Relaxed structures: P42/nmc ZrO2(100) on R-3m Cs2O(0001)

4 cells of ZrO2(100) on 5 of Cs2O(0001), with [010] along [10-10]; the film is strained by +0.1% and −0.1% in the plane and +0.2% along its normal. The learned potential PET-MAD placed the film on the substrate, for up to three pairs of terminations. DFT then relaxed up to 6 Å on each side of the interface, with the rest of the substrate held and the rest of the film rigid, and the same atoms of each slab alone.

The interface (30 Cs, 103 O and 44 Zr atoms), relaxed in r2SCAN+rVV10:
177
Lattice="0 7.1961 0 -10.3866 -3.598 0 0 0 50.4" pbc="T T F"
Cs -10.381 -3.596 6.857
Cs -8.304 0.002 6.857
Cs -4.149 0.002 6.857
Cs -6.226 3.6 6.857
Cs -2.072 3.6 6.857
O -6.233 -1.184 8.407
O -8.311 2.414 8.407
O -4.156 2.414 8.407
O -0.001 2.414 8.407
O -2.079 6.012 8.407
Cs -8.302 -2.397 9.874
Cs -10.379 1.201 9.874
Cs -6.225 1.201 9.874
Cs -2.07 1.201 9.874
Cs -4.147 4.799 9.874
Cs -6.232 -1.199 13.189
Cs -8.309 2.399 13.189
Cs -4.155 2.399 13.189
Cs 0 2.399 13.189
Cs -2.077 5.997 13.189
O -8.309 -2.399 14.706
O -6.232 1.199 14.706
O -2.077 1.199 14.706
O -4.155 4.797 14.706
O 0 4.797 14.706
Cs -8.309 0 16.223
Cs -4.155 0 16.223
Cs 0 0 16.223
Cs -6.232 3.598 16.223
Cs -2.077 3.598 16.223
Cs -8.288 -2.558 19.431
Cs -10.373 1.248 19.49
Cs -6.184 1.243 19.488
Cs -1.907 0.875 19.638
Cs -4.267 4.468 19.662
O -8.274 -0.297 20.209
O -4.218 -0.15 20.307
O -1.944 3.442 20.295
Cs -10.187 -0.883 22.495
Cs -6.319 -0.905 22.503
Cs -3.442 1.854 22.786
Cs -2.674 5.465 22.777
Cs -8.265 2.521 22.865
O -0.488 0.192 23.291
O -5.573 3.792 23.304
O -1.656 2.223 25.12
O -4.241 -1.232 25.156
O -9.498 1.866 25.228
O -6.842 1.905 25.168
O -9.513 -1.52 25.271
O -6.781 -1.534 25.289
Zr -0.504 0.291 25.276
Zr -5.688 3.745 25.288
O -1.613 5.526 25.307
O -4.351 1.941 25.367
Zr -5.657 0.222 25.709
Zr -0.473 3.838 25.696
Zr -8.214 -1.65 26.895
O -1.895 0.315 26.917
Zr -8.25 2.021 26.888
Zr -3.016 2.066 26.923
Zr -3.046 5.685 26.873
O -9.631 3.784 27.01
O -7.069 3.757 26.994
O -4.41 3.956 26.958
O -9.58 0.2 27.213
O -7.055 0.225 27.206
O -1.836 3.825 27.229
O -4.399 0.218 27.258
O -8.935 -1.657 28.883
O -8.941 2.064 28.887
O -3.743 2.143 28.867
Zr -5.325 3.836 28.942
O -3.743 5.571 28.899
O -6.354 -1.593 28.978
Zr -5.433 0.216 29.043
Zr -0.131 0.239 28.959
O -6.321 2.045 29.015
O -1.144 2.009 28.998
Zr -0.226 3.843 29.023
O -1.151 5.662 28.964
Zr -7.925 -1.569 30.713
O -9.493 0.231 30.713
O -6.896 0.23 30.713
O -4.299 0.231 30.713
O -1.703 0.23 30.713
Zr -7.925 2.029 30.713
Zr -2.732 2.029 30.713
O -9.493 3.829 30.713
O -6.896 3.828 30.713
O -4.299 3.829 30.713
O -1.703 3.828 30.713
Zr -2.732 5.627 30.713
O -8.955 -1.577 32.515
O -6.358 -1.575 32.515
Zr -5.327 0.225 32.516
Zr -0.134 0.225 32.516
O -8.955 2.021 32.515
O -6.358 2.023 32.515
O -3.762 2.021 32.515
O -1.165 2.023 32.515
Zr -5.327 3.823 32.516
Zr -0.134 3.823 32.516
O -3.762 5.619 32.515
O -1.165 5.621 32.515
Zr -7.925 -1.569 34.317
O -9.493 0.231 34.317
O -6.896 0.23 34.317
O -4.299 0.231 34.317
O -1.703 0.23 34.317
Zr -7.925 2.029 34.317
Zr -2.732 2.029 34.317
O -9.493 3.829 34.317
O -6.896 3.828 34.317
O -4.299 3.829 34.317
O -1.703 3.828 34.317
Zr -2.732 5.627 34.317
O -8.955 -1.577 36.119
O -6.358 -1.575 36.118
Zr -5.327 0.225 36.119
Zr -0.134 0.225 36.119
O -8.955 2.021 36.119
O -6.358 2.023 36.118
O -3.762 2.021 36.119
O -1.165 2.023 36.118
Zr -5.327 3.823 36.119
Zr -0.134 3.823 36.119
O -3.762 5.619 36.119
O -1.165 5.621 36.118
Zr -7.925 -1.569 37.92
O -9.493 0.231 37.92
O -6.896 0.23 37.921
O -4.299 0.231 37.92
O -1.703 0.23 37.921
Zr -7.925 2.029 37.92
Zr -2.732 2.029 37.92
O -9.493 3.829 37.92
O -6.896 3.828 37.921
O -4.299 3.829 37.92
O -1.703 3.828 37.921
Zr -2.732 5.627 37.92
O -6.336 -1.569 39.607
Zr -5.388 0.23 39.607
Zr -0.194 0.23 39.607
O -6.336 2.029 39.607
O -1.143 2.029 39.607
Zr -5.388 3.828 39.607
Zr -0.194 3.829 39.607
O -1.143 5.627 39.607
O -8.946 -1.568 39.762
O -8.946 2.03 39.762
O -3.752 2.03 39.762
O -3.752 5.628 39.762
O -9.732 -3.368 41.537
O -9.732 0.23 41.537
O -4.539 0.23 41.537
O -4.539 3.828 41.537
O -7.173 0.229 41.571
O -1.98 0.229 41.571
O -7.173 3.827 41.571
O -1.98 3.827 41.571
Zr -8.363 -1.57 41.823
Zr -8.363 2.028 41.823
Zr -3.17 2.028 41.823
Zr -3.17 5.626 41.823
Zr -5.818 0.23 43.092
Zr -0.625 0.23 43.092
Zr -5.818 3.828 43.092
Zr -0.625 3.828 43.092
O -9.691 -1.568 43.372
O -6.947 -1.57 43.43
O -9.691 2.03 43.372
O -6.947 2.028 43.43
O -4.497 2.03 43.372
O -1.754 2.028 43.43
O -4.497 5.628 43.372
O -1.754 5.626 43.43

The strained slab of P42/nmc ZrO2(100) alone (88 O and 44 Zr atoms), relaxed in r2SCAN+rVV10:
132
Lattice="0 7.1961 0 -10.3866 -3.598 0 0 0 32" pbc="T T F"
O -6.818 -1.621 6.903
O -6.818 1.977 6.903
O -1.625 1.976 6.903
O -1.625 5.575 6.903
O -9.555 -1.621 6.959
O -9.555 1.976 6.959
O -4.362 1.977 6.959
O -4.362 5.574 6.959
Zr -5.676 0.178 7.231
Zr -0.482 0.178 7.231
Zr -5.675 3.776 7.231
Zr -0.482 3.776 7.231
Zr -8.22 -1.621 8.505
Zr -8.22 1.977 8.505
Zr -3.026 1.977 8.505
Zr -3.026 5.575 8.505
O -9.576 0.178 8.777
O -7.016 0.178 8.763
O -4.383 0.178 8.777
O -1.823 0.178 8.763
O -9.576 3.776 8.777
O -7.016 3.776 8.763
O -4.383 3.776 8.778
O -1.823 3.776 8.763
O -8.818 -1.621 10.558
O -8.818 1.977 10.558
O -3.625 1.977 10.558
O -3.625 5.575 10.558
O -6.209 -1.621 10.705
Zr -5.255 0.178 10.704
Zr -0.062 0.178 10.704
O -6.209 1.977 10.706
O -1.016 1.977 10.705
Zr -5.256 3.776 10.704
Zr -0.062 3.776 10.704
O -1.016 5.575 10.705
Zr -7.79 -1.622 12.398
O -9.358 0.179 12.398
O -6.762 0.178 12.398
O -4.165 0.179 12.398
O -1.568 0.178 12.398
Zr -7.79 1.976 12.398
Zr -2.597 1.976 12.398
O -9.358 3.777 12.398
O -6.762 3.776 12.398
O -4.165 3.777 12.398
O -1.568 3.776 12.398
Zr -2.597 5.574 12.398
O -8.821 -1.629 14.2
O -6.224 -1.627 14.199
Zr -5.193 0.173 14.2
Zr 0.001 0.173 14.2
O -8.821 1.969 14.2
O -6.224 1.971 14.199
O -3.627 1.969 14.2
O -1.031 1.971 14.199
Zr -5.193 3.771 14.2
Zr 0.001 3.771 14.2
O -3.627 5.567 14.2
O -1.031 5.569 14.199
Zr -7.79 -1.622 16.001
O -9.358 0.179 16.001
O -6.762 0.178 16.002
O -4.165 0.179 16.001
O -1.568 0.178 16.002
Zr -7.79 1.976 16.001
Zr -2.597 1.976 16.001
O -9.358 3.777 16.001
O -6.762 3.776 16.002
O -4.165 3.777 16.001
O -1.568 3.776 16.002
Zr -2.597 5.574 16.001
O -8.821 -1.629 17.803
O -6.224 -1.627 17.803
Zr -5.193 0.173 17.803
Zr 0.001 0.173 17.803
O -8.821 1.969 17.803
O -6.224 1.971 17.803
O -3.627 1.969 17.803
O -1.031 1.971 17.803
Zr -5.193 3.771 17.803
Zr 0.001 3.771 17.803
O -3.627 5.567 17.803
O -1.031 5.569 17.803
Zr -7.79 -1.622 19.605
O -9.358 0.179 19.605
O -6.762 0.178 19.605
O -4.165 0.179 19.605
O -1.568 0.178 19.605
Zr -7.79 1.976 19.605
Zr -2.597 1.976 19.605
O -9.358 3.777 19.605
O -6.762 3.776 19.605
O -4.165 3.777 19.605
O -1.568 3.776 19.605
Zr -2.597 5.574 19.605
O -6.202 -1.621 21.292
Zr -5.253 0.178 21.291
Zr -0.06 0.178 21.291
O -6.202 1.977 21.292
O -1.009 1.977 21.292
Zr -5.253 3.776 21.291
Zr -0.06 3.776 21.291
O -1.009 5.575 21.292
O -8.811 -1.62 21.446
O -8.811 1.978 21.446
O -3.618 1.978 21.446
O -3.618 5.576 21.446
O -9.598 0.178 23.221
O -4.405 0.178 23.221
O -9.598 3.776 23.221
O -4.405 3.776 23.221
O -7.039 0.177 23.256
O -1.845 0.177 23.256
O -7.039 3.775 23.256
O -1.845 3.775 23.256
Zr -8.229 -1.622 23.507
Zr -8.229 1.976 23.507
Zr -3.035 1.976 23.507
Zr -3.035 5.574 23.507
Zr -5.684 0.178 24.776
Zr -0.49 0.178 24.776
Zr -5.684 3.776 24.776
Zr -0.49 3.776 24.776
O -9.556 -1.62 25.057
O -6.813 -1.622 25.115
O -9.556 1.978 25.057
O -6.813 1.976 25.115
O -4.363 1.978 25.057
O -1.619 1.976 25.115
O -4.363 5.576 25.057
O -1.619 5.574 25.115
